Relaxed structures from a DFT study of the Zr vacancy on Si-terminated C49 ZrSi2(021)

They can include metastable forms and reference structures, such as a clean host or a free molecule. Learned potentials proposed many of the starting structures, and made any amorphous part.

A slab (60 Si and 29 Zr atoms), relaxed in r2SCAN with the first 30 atoms held:
89
Lattice="9.2195 8.288 0 -9.2195 8.288 0 0 0 24" pbc="T T F"
Si -1.844 3.771 6.5
Si 1.844 3.771 6.5
Si -3.688 12.059 6.5
Si 0 12.059 6.5
Si 3.688 12.059 6.5
Si -7.376 8.607 6.841
Si -3.688 8.607 6.841
Si 0 8.607 6.841
Si 3.688 8.607 6.841
Si 7.376 8.607 6.841
Zr -3.688 5.872 7.536
Zr 0 5.872 7.536
Zr 3.688 5.872 7.536
Zr -1.844 14.16 7.536
Zr 1.844 14.16 7.536
Zr 0 2.237 7.787
Zr -5.532 10.525 7.787
Zr -1.844 10.525 7.787
Zr 1.844 10.525 7.787
Zr 5.532 10.525 7.787
Si -5.532 7.79 8.482
Si -1.844 7.79 8.482
Si 1.844 7.79 8.482
Si 5.532 7.79 8.482
Si 0 16.078 8.482
Si -1.844 4.338 8.824
Si 1.844 4.338 8.824
Si -3.688 12.626 8.824
Si 0 12.626 8.824
Si 3.688 12.626 8.824
Si 1.845 2.066 9.679
Si -1.845 2.176 9.842
Si -3.7 10.425 9.803
Si 0.007 10.437 9.808
Si 3.693 10.432 9.806
Si -7.353 6.983 10.112
Si -3.695 6.988 10.124
Si -0.018 6.995 10.136
Si 3.677 6.995 10.127
Si 7.389 6.979 10.117
Zr -3.675 4.24 10.829
Zr 3.657 4.246 10.846
Zr 0.021 4.259 10.839
Zr -1.86 12.496 10.817
Zr 1.853 12.53 10.816
Zr 0.01 0.598 11.087
Zr -5.537 8.89 11.14
Zr -1.852 8.925 11.128
Zr 1.84 8.921 11.142
Zr 5.546 8.9 11.13
Si -5.545 6.179 11.769
Si -1.835 6.189 11.786
Si 1.867 6.195 11.813
Si 5.508 6.172 11.82
Si 0.017 14.459 11.767
Si 1.806 2.545 11.925
Si 3.704 11.011 12.148
Si -1.746 2.764 12.221
Si -3.763 10.974 12.203
Si 0.009 11.046 12.162
Si -3.653 8.757 13.119
Si 3.731 8.829 13.123
Si -0.016 8.885 13.134
Si 7.437 8.924 13.122
Si -1.823 13.68 13.225
Si -3.746 5.356 13.442
Si 3.706 5.536 13.425
Si -0.127 5.447 13.485
Si -7.44 9.096 13.455
Si 1.864 13.673 13.453
Zr 1.824 3.738 14.154
Zr 1.874 10.841 14.18
Zr -1.818 10.864 14.169
Zr 5.533 10.874 14.175
Zr -5.53 7.307 14.315
Zr 1.838 7.359 14.349
Si -5.187 10.306 14.315
Zr -0.038 15.549 14.347
Zr -1.842 7.295 14.402
Zr 5.681 7.35 14.38
Si -2.072 4.689 15.044
Si 0.171 12.808 15.024
Si 3.64 12.938 14.99
Si 0.013 9.13 15.447
Si 3.744 9.071 15.436
Si 7.557 9.31 15.442
Si 0.731 1.477 15.496
Si -3.634 9.097 15.54
Si -1.991 13.504 15.543

A slab (60 Si and 29 Zr atoms), relaxed in r2SCAN with the first 30 atoms held:
89
Lattice="9.2195 8.288 0 -9.2195 8.288 0 0 0 24" pbc="T T F"
Si -1.844 3.771 6.5
Si 1.844 3.771 6.5
Si -3.688 12.059 6.5
Si 0 12.059 6.5
Si 3.688 12.059 6.5
Si -7.376 8.607 6.841
Si -3.688 8.607 6.841
Si 0 8.607 6.841
Si 3.688 8.607 6.841
Si 7.376 8.607 6.841
Zr -3.688 5.872 7.536
Zr 0 5.872 7.536
Zr 3.688 5.872 7.536
Zr -1.844 14.16 7.536
Zr 1.844 14.16 7.536
Zr 0 2.237 7.787
Zr -5.532 10.525 7.787
Zr -1.844 10.525 7.787
Zr 1.844 10.525 7.787
Zr 5.532 10.525 7.787
Si -5.532 7.79 8.482
Si -1.844 7.79 8.482
Si 1.844 7.79 8.482
Si 5.532 7.79 8.482
Si 0 16.078 8.482
Si -1.844 4.338 8.824
Si 1.844 4.338 8.824
Si -3.688 12.626 8.824
Si 0 12.626 8.824
Si 3.688 12.626 8.824
Si 1.844 2.068 9.684
Si -1.845 2.158 9.819
Si -3.687 10.445 9.819
Si 0.004 10.421 9.802
Si 3.684 10.421 9.802
Si -7.376 6.994 10.091
Si -3.694 6.988 10.112
Si 0.001 7.002 10.117
Si 3.687 7.002 10.117
Si 7.382 6.988 10.112
Zr -3.682 4.21 10.812
Zr -1.85 12.498 10.812
Zr 1.844 12.53 10.817
Zr 0.023 4.253 10.853
Zr 3.665 4.253 10.853
Zr 0 0.603 11.104
Zr -5.531 8.89 11.104
Zr -1.857 8.906 11.137
Zr 1.844 8.912 11.15
Zr 5.544 8.906 11.137
Si -5.543 6.177 11.767
Si -1.834 6.189 11.808
Si 5.521 6.189 11.808
Si 0.011 14.465 11.767
Si 1.844 2.529 11.929
Si 1.844 6.184 11.873
Si -1.767 2.725 12.181
Si -3.765 11.013 12.181
Si -0.002 11.001 12.151
Si 3.69 11.001 12.151
Si -0.052 8.818 13.133
Si 3.739 8.818 13.133
Si -3.7 5.396 13.223
Si -3.734 8.935 13.191
Si 7.422 8.935 13.19
Si -1.832 13.684 13.223
Si -0.068 5.54 13.427
Si 3.756 5.54 13.428
Si -7.376 8.993 13.386
Si 1.844 13.695 13.403
Zr 1.844 3.797 14.107
Zr 1.844 10.812 14.179
Zr -1.814 10.882 14.177
Zr 5.502 10.882 14.177
Zr -5.486 7.252 14.339
Zr -0.045 15.54 14.339
Zr -1.981 7.311 14.39
Zr 5.669 7.312 14.391
Zr 1.843 7.383 14.378
Si 0.244 12.828 15.081
Si 3.443 12.827 15.081
Si 0.572 1.612 15.258
Si -6.098 9.902 15.253
Si -0.072 9.091 15.443
Si 3.759 9.091 15.443
Si -3.569 5.186 15.539
Si -3.775 9.273 15.535
Si 7.465 9.275 15.534
Si -1.963 13.474 15.539

A slab (60 Si and 29 Zr atoms), relaxed in r2SCAN with the first 30 atoms held:
89
Lattice="9.2195 8.288 0 -9.2195 8.288 0 0 0 24" pbc="T T F"
Si -1.844 3.771 6.5
Si 1.844 3.771 6.5
Si -3.688 12.059 6.5
Si 0 12.059 6.5
Si 3.688 12.059 6.5
Si -7.376 8.607 6.841
Si -3.688 8.607 6.841
Si 0 8.607 6.841
Si 3.688 8.607 6.841
Si 7.376 8.607 6.841
Zr -3.688 5.872 7.536
Zr 0 5.872 7.536
Zr 3.688 5.872 7.536
Zr -1.844 14.16 7.536
Zr 1.844 14.16 7.536
Zr 0 2.237 7.787
Zr -5.532 10.525 7.787
Zr -1.844 10.525 7.787
Zr 1.844 10.525 7.787
Zr 5.532 10.525 7.787
Si -5.532 7.79 8.482
Si -1.844 7.79 8.482
Si 1.844 7.79 8.482
Si 5.532 7.79 8.482
Si 0 16.078 8.482
Si -1.844 4.338 8.824
Si 1.844 4.338 8.824
Si -3.688 12.626 8.824
Si 0 12.626 8.824
Si 3.688 12.626 8.824
Si 0.005 10.351 9.671
Si -1.845 2.16 9.809
Si 1.846 2.155 9.803
Si -3.678 10.416 9.777
Si 3.68 10.447 9.814
Si -7.384 6.99 10.141
Si -3.668 6.98 10.117
Si 0.003 6.972 10.134
Si 3.683 6.979 10.136
Si 7.358 6.987 10.147
Zr -3.706 4.242 10.838
Zr 0.004 4.245 10.811
Zr 3.709 4.233 10.835
Zr 1.819 12.539 10.844
Zr -1.83 12.536 10.86
Zr -0.01 0.634 11.12
Zr -5.529 8.901 11.13
Zr -1.831 8.88 11.087
Zr 1.845 8.895 11.116
Zr 5.521 8.933 11.129
Si -5.535 6.17 11.81
Si -1.85 6.157 11.795
Si 1.814 6.185 11.754
Si 5.542 6.185 11.81
Si 0.023 14.482 11.813
Si -0.02 10.829 11.91
Si 1.842 2.755 12.144
Si -1.834 2.771 12.152
Si -3.62 10.942 12.153
Si 3.616 11.022 12.208
Si -3.65 8.768 13.045
Si 3.698 8.833 13.12
Si -7.38 8.874 13.108
Si 7.373 8.894 13.111
Si 3.619 5.375 13.405
Si 1.905 13.862 13.416
Si -0.013 5.34 13.511
Si -3.672 5.382 13.471
Si -0.04 9.096 13.453
Si -2.019 13.771 13.682
Zr -0.005 12.081 14.096
Zr 0.008 2.576 14.165
Zr -5.534 10.909 14.153
Zr 5.602 10.865 14.152
Zr -1.828 7.298 14.324
Zr 1.874 7.301 14.291
Zr -5.492 7.414 14.318
Si 2.133 10.315 14.339
Zr -0.013 15.65 14.343
Zr 5.482 7.387 14.354
Si -2.79 11.486 14.481
Si -1.872 4.648 14.99
Si 1.853 4.651 14.992
Si 5.027 4.899 15.323
Si -7.349 9.125 15.424
Si 7.383 9.133 15.419
Si -3.552 9.199 15.415
Si -1.189 9.966 15.441
Si 3.711 9.144 15.549

A slab (60 Si and 29 Zr atoms), relaxed in r2SCAN with the first 30 atoms held:
89
Lattice="9.2195 8.288 0 -9.2195 8.288 0 0 0 24" pbc="T T F"
Si -1.844 3.771 6.5
Si 1.844 3.771 6.5
Si -3.688 12.059 6.5
Si 0 12.059 6.5
Si 3.688 12.059 6.5
Si -7.376 8.607 6.841
Si -3.688 8.607 6.841
Si 0 8.607 6.841
Si 3.688 8.607 6.841
Si 7.376 8.607 6.841
Zr -3.688 5.872 7.536
Zr 0 5.872 7.536
Zr 3.688 5.872 7.536
Zr -1.844 14.16 7.536
Zr 1.844 14.16 7.536
Zr 0 2.237 7.787
Zr -5.532 10.525 7.787
Zr -1.844 10.525 7.787
Zr 1.844 10.525 7.787
Zr 5.532 10.525 7.787
Si -5.532 7.79 8.482
Si -1.844 7.79 8.482
Si 1.844 7.79 8.482
Si 5.532 7.79 8.482
Si 0 16.078 8.482
Si -1.844 4.338 8.824
Si 1.844 4.338 8.824
Si -3.688 12.626 8.824
Si 0 12.626 8.824
Si 3.688 12.626 8.824
Si 1.84 2.144 9.799
Si -1.85 2.154 9.809
Si -3.687 10.424 9.793
Si 0.001 10.409 9.765
Si 3.693 10.434 9.801
Si -7.348 6.992 10.121
Si -3.682 6.983 10.144
Si -0.003 6.973 10.138
Si 3.667 6.977 10.117
Si 7.374 6.988 10.12
Zr 3.69 4.227 10.826
Zr -3.689 4.258 10.82
Zr -0.01 4.252 10.814
Zr 1.84 12.526 10.821
Zr -1.829 12.538 10.852
Zr 0.001 0.618 11.117
Zr -5.52 8.923 11.144
Zr -1.838 8.896 11.121
Zr 1.851 8.893 11.118
Zr 5.529 8.889 11.128
Si 5.514 6.147 11.791
Si -5.544 6.18 11.782
Si -1.841 6.178 11.79
Si 1.869 6.159 11.783
Si 0.008 14.476 11.782
Si 1.802 2.755 12.133
Si -0.008 10.919 12.103
Si 3.704 11.04 12.139
Si -1.854 2.768 12.156
Si -3.669 11.011 12.18
Si 0.021 8.823 13.138
Si -7.395 8.884 13.111
Si 3.682 8.892 13.12
Si 7.375 8.895 13.116
Si -3.661 8.84 13.171
Si -1.822 13.883 13.331
Si 3.641 5.359 13.439
Si 1.899 13.665 13.414
Si -3.689 5.34 13.528
Si -0.001 5.337 13.51
Zr -5.65 10.848 14.137
Zr 1.862 10.86 14.132
Zr -0.022 2.578 14.176
Zr 5.528 10.872 14.18
Si -0.812 11.898 14.169
Zr 5.521 7.362 14.316
Zr 0.003 15.64 14.326
Zr -5.568 7.314 14.354
Zr -1.799 7.314 14.404
Zr 1.885 7.282 14.355
Si -2.945 10.942 14.543
Si -1.836 4.642 15
Si 1.851 4.634 14.984
Si 3.652 12.948 14.999
Si -7.435 9.099 15.432
Si 3.682 9.11 15.439
Si 7.363 9.094 15.438
Si 0.071 9.152 15.434
Si -3.766 9.033 15.552

A slab (60 Si and 29 Zr atoms), relaxed in r2SCAN with the first 30 atoms held:
89
Lattice="9.2195 8.288 0 -9.2195 8.288 0 0 0 24" pbc="T T F"
Si -1.844 3.771 6.5
Si 1.844 3.771 6.5
Si -3.688 12.059 6.5
Si 0 12.059 6.5
Si 3.688 12.059 6.5
Si -7.376 8.607 6.841
Si -3.688 8.607 6.841
Si 0 8.607 6.841
Si 3.688 8.607 6.841
Si 7.376 8.607 6.841
Zr -3.688 5.872 7.536
Zr 0 5.872 7.536
Zr 3.688 5.872 7.536
Zr -1.844 14.16 7.536
Zr 1.844 14.16 7.536
Zr 0 2.237 7.787
Zr -5.532 10.525 7.787
Zr -1.844 10.525 7.787
Zr 1.844 10.525 7.787
Zr 5.532 10.525 7.787
Si -5.532 7.79 8.482
Si -1.844 7.79 8.482
Si 1.844 7.79 8.482
Si 5.532 7.79 8.482
Si 0 16.078 8.482
Si -1.844 4.338 8.824
Si 1.844 4.338 8.824
Si -3.688 12.626 8.824
Si 0 12.626 8.824
Si 3.688 12.626 8.824
Si -1.84 2.15 9.805
Si 1.846 2.142 9.809
Si 3.685 10.435 9.8
Si -3.702 10.453 9.835
Si 0.013 10.454 9.827
Si -7.356 6.978 10.136
Si -3.688 6.979 10.145
Si 0.004 6.978 10.146
Si 3.665 6.984 10.128
Si 7.373 6.98 10.14
Zr -3.686 4.249 10.818
Zr 0.001 4.242 10.819
Zr 3.698 4.236 10.836
Zr -1.839 12.53 10.776
Zr 1.832 12.523 10.823
Zr 0.001 0.606 11.128
Zr -5.531 8.895 11.148
Zr -1.843 8.913 11.13
Zr 1.837 8.903 11.141
Zr 5.524 8.916 11.108
Si -5.546 6.159 11.789
Si -1.848 6.179 11.783
Si 1.848 6.17 11.773
Si 5.53 6.19 11.76
Si 0.007 14.45 11.767
Si 3.689 11.025 12.146
Si -1.842 2.744 12.152
Si 1.841 2.722 12.154
Si -0.075 11.038 12.193
Si -3.593 11.062 12.228
Si -7.406 8.84 13.134
Si 3.706 8.859 13.111
Si 7.369 8.868 13.118
Si -3.648 8.923 13.155
Si -0.025 8.942 13.174
Si -1.883 13.619 13.242
Si 1.904 13.647 13.444
Si -3.674 5.342 13.505
Si 0.004 5.338 13.496
Si 3.666 5.336 13.517
Zr -0.001 2.551 14.174
Zr -5.558 10.808 14.169
Zr 1.9 10.823 14.163
Zr 5.529 10.85 14.158
Zr 5.543 7.288 14.338
Zr -5.53 7.294 14.379
Zr -1.83 7.318 14.407
Zr 1.844 7.287 14.357
Zr -0.074 15.522 14.364
Si -3.598 12.626 14.818
Si -1.834 4.628 14.97
Si 1.84 4.619 14.98
Si 3.676 12.915 14.97
Si -7.412 9.034 15.444
Si 3.686 9.069 15.419
Si 7.372 9.13 15.429
Si -3.646 9.116 15.458
Si 0.009 9.175 15.481
Si -1.762 13.686 15.594

A slab (108 Si and 54 Zr atoms), relaxed in r2SCAN with the first 54 atoms held:
162
Lattice="16.5951 -8.288 0 0 16.5759 0 0 0 24" pbc="T T F"
Si 11.063 -4.517 6.5
Si 14.751 -4.517 6.5
Si 1.844 3.771 6.5
Si 5.532 3.771 6.5
Si 9.22 3.771 6.5
Si 12.907 3.771 6.5
Si 0 12.059 6.5
Si 3.688 12.059 6.5
Si 7.376 12.059 6.5
Si 1.844 0.32 6.841
Si 5.532 0.319 6.841
Si 9.22 0.319 6.841
Si 12.907 0.319 6.841
Si 0 8.607 6.841
Si 3.688 8.607 6.841
Si 7.376 8.607 6.841
Si 11.063 8.607 6.841
Si 14.751 8.607 6.841
Zr 5.532 -2.416 7.536
Zr 9.22 -2.416 7.536
Zr 12.907 -2.416 7.536
Zr 0 5.872 7.536
Zr 3.688 5.872 7.536
Zr 7.376 5.872 7.536
Zr 11.063 5.872 7.536
Zr 14.751 5.872 7.536
Zr 1.844 14.16 7.536
Zr 12.907 -6.051 7.787
Zr 0 2.237 7.787
Zr 3.688 2.237 7.787
Zr 7.376 2.237 7.787
Zr 11.063 2.237 7.787
Zr 14.751 2.237 7.787
Zr 1.844 10.525 7.787
Zr 5.532 10.525 7.787
Zr 9.22 10.525 7.787
Si 3.688 -0.498 8.482
Si 7.376 -0.498 8.482
Si 11.063 -0.498 8.482
Si 14.751 -0.498 8.482
Si 1.844 7.79 8.482
Si 5.532 7.79 8.482
Si 9.22 7.79 8.482
Si 12.907 7.79 8.482
Si 0 16.078 8.482
Si 11.063 -3.95 8.824
Si 14.751 -3.95 8.824
Si 1.844 4.338 8.824
Si 5.532 4.338 8.824
Si 9.219 4.338 8.824
Si 12.907 4.338 8.824
Si 0 12.626 8.824
Si 3.688 12.626 8.824
Si 7.376 12.626 8.824
Si 14.751 -6.144 9.809
Si 1.844 2.144 9.809
Si 5.532 2.144 9.809
Si 9.22 2.144 9.809
Si 12.907 2.144 9.809
Si 0 10.432 9.809
Si 3.688 10.432 9.809
Si 7.376 10.432 9.809
Si 11.063 10.432 9.809
Si 5.532 -1.321 10.143
Si 9.22 -1.321 10.143
Si 12.907 -1.321 10.143
Si 0 6.967 10.143
Si 3.688 6.967 10.143
Si 7.376 6.967 10.143
Si 11.063 6.967 10.143
Si 14.751 6.967 10.143
Si 1.844 15.255 10.143
Zr 9.219 -4.048 10.815
Zr 12.907 -4.048 10.815
Zr 0 4.24 10.815
Zr 3.688 4.24 10.815
Zr 7.376 4.24 10.815
Zr 11.063 4.24 10.815
Zr 14.751 4.24 10.815
Zr 1.844 12.528 10.815
Zr 5.532 12.528 10.815
Zr 0 0.613 11.134
Zr 3.688 0.613 11.134
Zr 7.376 0.613 11.134
Zr 11.063 0.613 11.134
Zr 14.751 0.613 11.134
Zr 1.844 8.901 11.134
Zr 5.532 8.901 11.134
Zr 9.22 8.901 11.134
Zr 12.907 8.901 11.134
Si 7.376 -2.115 11.767
Si 11.063 -2.115 11.767
Si 14.751 -2.115 11.767
Si 1.844 6.173 11.767
Si 5.532 6.173 11.767
Si 9.22 6.173 11.767
Si 12.907 6.173 11.767
Si 0 14.461 11.767
Si 3.688 14.461 11.767
Si 14.751 -5.535 12.163
Si 1.844 2.753 12.163
Si 5.532 2.753 12.163
Si 9.22 2.753 12.163
Si 12.907 2.753 12.163
Si 0 11.041 12.163
Si 3.688 11.041 12.163
Si 7.376 11.041 12.163
Si 11.063 11.041 12.163
Si 1.844 0.592 13.13
Si 5.532 0.592 13.13
Si 9.22 0.592 13.13
Si 12.907 0.592 13.13
Si 0 8.88 13.13
Si 3.688 8.88 13.13
Si 7.376 8.88 13.13
Si 11.063 8.88 13.13
Si 14.751 8.88 13.13
Si 9.22 -2.974 13.498
Si 12.907 -2.974 13.498
Si 0 5.314 13.498
Si 3.688 5.314 13.498
Si 7.376 5.314 13.498
Si 11.063 5.314 13.498
Si 14.751 5.314 13.498
Si 1.844 13.602 13.498
Si 5.532 13.602 13.498
Zr 12.907 -5.746 14.175
Zr 0 2.542 14.175
Zr 3.688 2.542 14.175
Zr 7.376 2.542 14.175
Zr 11.063 2.542 14.175
Zr 14.751 2.542 14.175
Zr 1.844 10.83 14.175
Zr 5.532 10.83 14.175
Zr 9.22 10.83 14.175
Zr 3.688 -1.006 14.365
Zr 7.376 -1.006 14.365
Zr 11.063 -1.006 14.365
Zr 14.751 -1.006 14.365
Zr 1.844 7.282 14.365
Zr 5.532 7.282 14.365
Zr 9.22 7.282 14.365
Zr 12.907 7.282 14.365
Zr 0 15.569 14.365
Si 7.376 -3.667 14.988
Si 11.063 -3.667 14.988
Si 14.751 -3.667 14.988
Si 1.844 4.621 14.988
Si 5.532 4.621 14.988
Si 9.22 4.621 14.988
Si 12.907 4.621 14.988
Si 0 12.909 14.988
Si 3.688 12.909 14.988
Si 1.844 0.792 15.443
Si 5.532 0.792 15.443
Si 9.219 0.792 15.443
Si 12.907 0.792 15.443
Si 0 9.08 15.443
Si 3.688 9.08 15.443
Si 7.376 9.08 15.443
Si 11.063 9.08 15.443
Si 14.751 9.08 15.443

A slab (108 Si and 53 Zr atoms), relaxed in r2SCAN with the first 54 atoms held:
161
Lattice="16.5951 -8.288 0 0 16.5759 0 0 0 24" pbc="T T F"
Si 11.063 -4.517 6.5
Si 14.751 -4.517 6.5
Si 1.844 3.771 6.5
Si 5.532 3.771 6.5
Si 9.22 3.771 6.5
Si 12.907 3.771 6.5
Si 0 12.059 6.5
Si 3.688 12.059 6.5
Si 7.376 12.059 6.5
Si 1.844 0.32 6.841
Si 5.532 0.319 6.841
Si 9.22 0.319 6.841
Si 12.907 0.319 6.841
Si 0 8.607 6.841
Si 3.688 8.607 6.841
Si 7.376 8.607 6.841
Si 11.063 8.607 6.841
Si 14.751 8.607 6.841
Zr 5.532 -2.416 7.536
Zr 9.22 -2.416 7.536
Zr 12.907 -2.416 7.536
Zr 0 5.872 7.536
Zr 3.688 5.872 7.536
Zr 7.376 5.872 7.536
Zr 11.063 5.872 7.536
Zr 14.751 5.872 7.536
Zr 1.844 14.16 7.536
Zr 12.907 -6.051 7.787
Zr 0 2.237 7.787
Zr 3.688 2.237 7.787
Zr 7.376 2.237 7.787
Zr 11.063 2.237 7.787
Zr 14.751 2.237 7.787
Zr 1.844 10.525 7.787
Zr 5.532 10.525 7.787
Zr 9.22 10.525 7.787
Si 3.688 -0.498 8.482
Si 7.376 -0.498 8.482
Si 11.063 -0.498 8.482
Si 14.751 -0.498 8.482
Si 1.844 7.79 8.482
Si 5.532 7.79 8.482
Si 9.22 7.79 8.482
Si 12.907 7.79 8.482
Si 0 16.078 8.482
Si 11.063 -3.95 8.824
Si 14.751 -3.95 8.824
Si 1.844 4.338 8.824
Si 5.532 4.338 8.824
Si 9.219 4.338 8.824
Si 12.907 4.338 8.824
Si 0 12.626 8.824
Si 3.688 12.626 8.824
Si 7.376 12.626 8.824
Si 14.746 -6.142 9.802
Si 1.835 2.128 9.789
Si 5.532 2.145 9.808
Si 9.229 2.126 9.788
Si 12.913 2.142 9.8
Si 0.002 10.434 9.803
Si 3.701 10.425 9.818
Si 7.362 10.431 9.821
Si 11.051 10.426 9.804
Si 5.532 -1.314 10.148
Si 9.22 -1.324 10.142
Si 12.911 -1.323 10.137
Si 16.586 -1.317 10.134
Si 11.067 6.977 10.131
Si 14.745 6.967 10.135
Si 1.84 15.261 10.14
Si 3.669 6.973 10.163
Si 7.402 6.974 10.161
Zr 9.216 -4.048 10.829
Zr 12.915 -4.047 10.804
Zr 16.589 -4.049 10.812
Zr 3.668 4.211 10.81
Zr 7.4 4.202 10.801
Zr 11.073 4.235 10.806
Zr 14.747 4.242 10.805
Zr 1.836 12.541 10.813
Zr 5.532 12.537 10.832
Zr 16.579 -7.677 11.122
Zr 3.687 0.619 11.135
Zr 7.377 0.617 11.134
Zr 11.078 0.604 11.125
Zr 14.758 0.613 11.128
Zr 1.843 8.899 11.136
Zr 12.902 8.904 11.126
Zr 5.544 8.911 11.218
Zr 9.196 8.903 11.156
Si 5.549 6.141 11.553
Si 7.382 -2.107 11.785
Si 11.068 -2.118 11.767
Si 14.755 -2.115 11.766
Si 1.842 6.179 11.779
Si 9.232 6.182 11.762
Si 12.908 6.171 11.762
Si 16.585 6.177 11.766
Si 3.681 14.477 11.772
Si 11.083 -5.522 12.145
Si 1.804 2.71 12.139
Si 9.262 2.708 12.138
Si 16.583 2.762 12.149
Si 14.744 -5.538 12.154
Si 5.534 2.727 12.178
Si 12.918 2.746 12.15
Si 7.374 11.027 12.196
Si 3.663 11.075 12.156
Si 1.808 0.555 13.111
Si 5.537 0.583 13.146
Si 9.246 0.551 13.112
Si 12.922 0.588 13.119
Si 16.588 0.608 13.125
Si 11.075 8.899 13.12
Si 14.736 8.879 13.12
Si 3.571 8.928 13.18
Si 7.454 8.99 13.42
Si 12.922 -2.971 13.48
Si 16.575 -2.99 13.507
Si 9.228 -2.943 13.503
Si 3.393 5.169 13.479
Si 7.67 5.179 13.456
Si 11.097 5.291 13.492
Si 14.748 5.323 13.483
Si 1.821 13.632 13.505
Si 5.527 13.667 13.499
Si 5.536 6.012 13.926
Zr 3.589 2.48 14.142
Zr 7.476 2.488 14.143
Zr 9.291 10.919 14.146
Zr 5.468 10.987 14.14
Zr 16.567 -5.756 14.175
Zr 12.909 -5.736 14.168
Zr 11.092 2.526 14.168
Zr 14.75 2.558 14.165
Zr 1.817 10.903 14.164
Zr 9.346 7.239 14.344
Zr 12.899 7.289 14.348
Zr 3.686 -0.958 14.37
Zr 7.374 -0.978 14.38
Zr 11.085 -1.001 14.358
Zr 14.753 -1.006 14.354
Zr 1.773 7.28 14.397
Zr 16.572 7.287 14.36
Si 5.448 8.245 14.424
Si 7.378 -3.666 14.975
Si 11.082 -3.66 14.964
Si 14.732 -3.665 14.997
Si 12.936 4.63 14.996
Si 16.58 4.632 14.988
Si 3.671 12.981 14.986
Si 1.743 4.605 15.114
Si 9.309 4.596 15.088
Si 1.811 0.792 15.424
Si 9.246 0.783 15.423
Si 12.925 0.791 15.434
Si 16.586 0.816 15.442
Si 11.018 9.098 15.44
Si 14.73 9.082 15.434
Si 5.535 0.924 15.456
Si 3.595 9.172 15.562
